Relaxed surfaces of NbIr8 (I4/mmm)

Miller indices refer to the conventional cell with roughly a = 8.3 Å, c = 3.9 Å. A slab's termination, or an adsorbate's site, needn't be the most stable one. Unless it was free, the lattice is the bulk crystal's, which may come from another functional.

A (301) slab (32 Ir and 4 Nb atoms), relaxed in r2SCAN:
36
Lattice="8.2146 0 0 4.1073 7.1133 0 0 0 21.5092" pbc="T T F"
Ir 8.215 1.566 7.405
Nb 4.107 3.967 7.429
Ir 5.491 6.345 7.437
Ir 10.938 6.345 7.437
Ir 2.739 1.566 7.473
Ir 5.476 1.566 7.473
Ir 6.867 3.936 7.495
Ir 9.563 3.936 7.495
Ir 8.215 6.357 7.521
Nb 4.107 7.102 9.548
Ir 1.36 2.34 9.617
Ir 6.855 2.34 9.617
Ir 4.107 2.399 9.62
Ir 2.783 4.755 9.601
Ir 5.431 4.755 9.601
Ir 8.215 4.748 9.657
Ir 6.823 7.102 9.712
Ir 9.607 7.102 9.712
Ir 2.715 3.172 11.798
Ir 5.499 3.172 11.798
Ir 1.36 0.822 11.892
Ir 4.107 0.762 11.889
Ir 6.855 0.822 11.892
Ir 4.107 5.526 11.852
Ir 6.891 5.52 11.909
Ir 9.538 5.52 11.909
Nb 8.215 3.173 11.962
Ir 2.739 1.595 14.036
Ir 5.476 1.595 14.036
Ir 4.107 3.918 13.988
Ir 5.455 6.339 14.014
Ir 10.974 6.339 14.014
Ir 8.215 1.595 14.104
Ir 6.831 3.929 14.072
Ir 9.598 3.929 14.072
Nb 8.215 6.307 14.08

A (301) slab with H added as an adsorbate (1 H, 32 Ir and 4 Nb atoms), relaxed in r2SCAN with the first 18 atoms held:
37
Lattice="4.1073 7.1133 0 -4.1073 7.1133 0 0 0 21.5092" pbc="T T F"
Ir 0 1.566 6.155
Ir -1.348 3.936 6.245
Ir 1.348 3.936 6.245
Ir -2.723 6.345 6.187
Ir 2.723 6.345 6.187
Ir -1.369 8.679 6.223
Ir 1.369 8.679 6.223
Nb 0 11.081 6.179
Ir 0 6.357 6.271
Nb 0 14.215 8.298
Ir 0 4.748 8.407
Ir -2.747 9.453 8.367
Ir 0 9.513 8.37
Ir 2.747 9.453 8.367
Ir -1.324 11.868 8.351
Ir 1.324 11.868 8.351
Ir -1.392 7.102 8.462
Ir 1.392 7.102 8.462
Ir 1.392 10.285 10.542
Ir -2.746 7.929 10.633
Ir -0.005 7.873 10.645
Ir 2.751 7.933 10.645
Ir -1.393 10.263 10.555
Ir 0.003 12.639 10.603
Nb 0.001 3.17 10.709
Ir -1.325 5.523 10.662
Ir 1.33 5.514 10.656
Ir 0.004 11.032 12.731
Ir -1.378 3.923 12.82
Ir 1.38 3.935 12.819
Ir -2.779 6.307 12.792
Nb 0.021 6.293 12.824
Ir 2.752 6.346 12.76
Ir -1.356 8.736 12.83
Ir 1.384 8.711 12.782
Ir -0.023 1.609 12.851
H -1.689 7.323 13.88

A (301) slab with H added as an adsorbate (1 H, 32 Ir and 4 Nb atoms), relaxed in r2SCAN with the first 18 atoms held:
37
Lattice="4.1073 7.1133 0 -4.1073 7.1133 0 0 0 21.5092" pbc="T T F"
Ir 0 1.566 6.155
Ir -1.348 3.936 6.245
Ir 1.348 3.936 6.245
Ir -2.723 6.345 6.187
Ir 2.723 6.345 6.187
Ir -1.369 8.679 6.223
Ir 1.369 8.679 6.223
Nb 0 11.081 6.179
Ir 0 6.357 6.271
Nb 0 14.215 8.298
Ir 0 4.748 8.407
Ir -2.747 9.453 8.367
Ir 0 9.513 8.37
Ir 2.747 9.453 8.367
Ir -1.324 11.868 8.351
Ir 1.324 11.868 8.351
Ir -1.392 7.102 8.462
Ir 1.392 7.102 8.462
Ir 1.387 10.281 10.547
Ir -2.752 7.926 10.612
Ir -1.392 10.263 10.557
Ir 0.006 12.632 10.614
Nb 0.006 3.162 10.711
Ir -1.317 5.522 10.661
Ir 1.327 5.511 10.667
Ir -0.01 7.869 10.652
Ir 2.743 7.931 10.66
Ir -0.001 11.023 12.729
Ir -1.382 3.924 12.822
Ir 1.379 3.921 12.823
Ir -2.785 6.302 12.759
Nb 0.004 6.296 12.83
Ir 2.747 6.331 12.766
Ir 1.391 8.71 12.776
Ir -0.001 1.589 12.852
Ir -1.395 8.676 12.88
H -1.228 8.395 14.435

A (301) slab with H added as an adsorbate (1 H, 32 Ir and 4 Nb atoms), relaxed in r2SCAN with the first 18 atoms held:
37
Lattice="4.1073 7.1133 0 -4.1073 7.1133 0 0 0 21.5092" pbc="T T F"
Ir 0 1.566 6.155
Ir -1.348 3.936 6.245
Ir 1.348 3.936 6.245
Ir -2.723 6.345 6.187
Ir 2.723 6.345 6.187
Ir -1.369 8.679 6.223
Ir 1.369 8.679 6.223
Nb 0 11.081 6.179
Ir 0 6.357 6.271
Nb 0 14.215 8.298
Ir 0 4.748 8.407
Ir -2.747 9.453 8.367
Ir 0 9.513 8.37
Ir 2.747 9.453 8.367
Ir -1.324 11.868 8.351
Ir 1.324 11.868 8.351
Ir -1.392 7.102 8.462
Ir 1.392 7.102 8.462
Ir -1.389 10.272 10.547
Ir 1.389 10.272 10.547
Ir -2.747 7.931 10.628
Ir 2.747 7.931 10.628
Ir 0 12.622 10.609
Nb 0 3.165 10.709
Ir -1.323 5.517 10.659
Ir 1.323 5.517 10.659
Ir 0 7.877 10.653
Ir 0 11.059 12.728
Ir 0 1.591 12.85
Ir -1.382 3.919 12.819
Ir 1.382 3.919 12.819
Ir -2.767 6.321 12.758
Nb 0 6.272 12.829
Ir 2.767 6.321 12.758
Ir -1.397 8.686 12.833
Ir 1.397 8.686 12.833
H 0 8.338 13.915
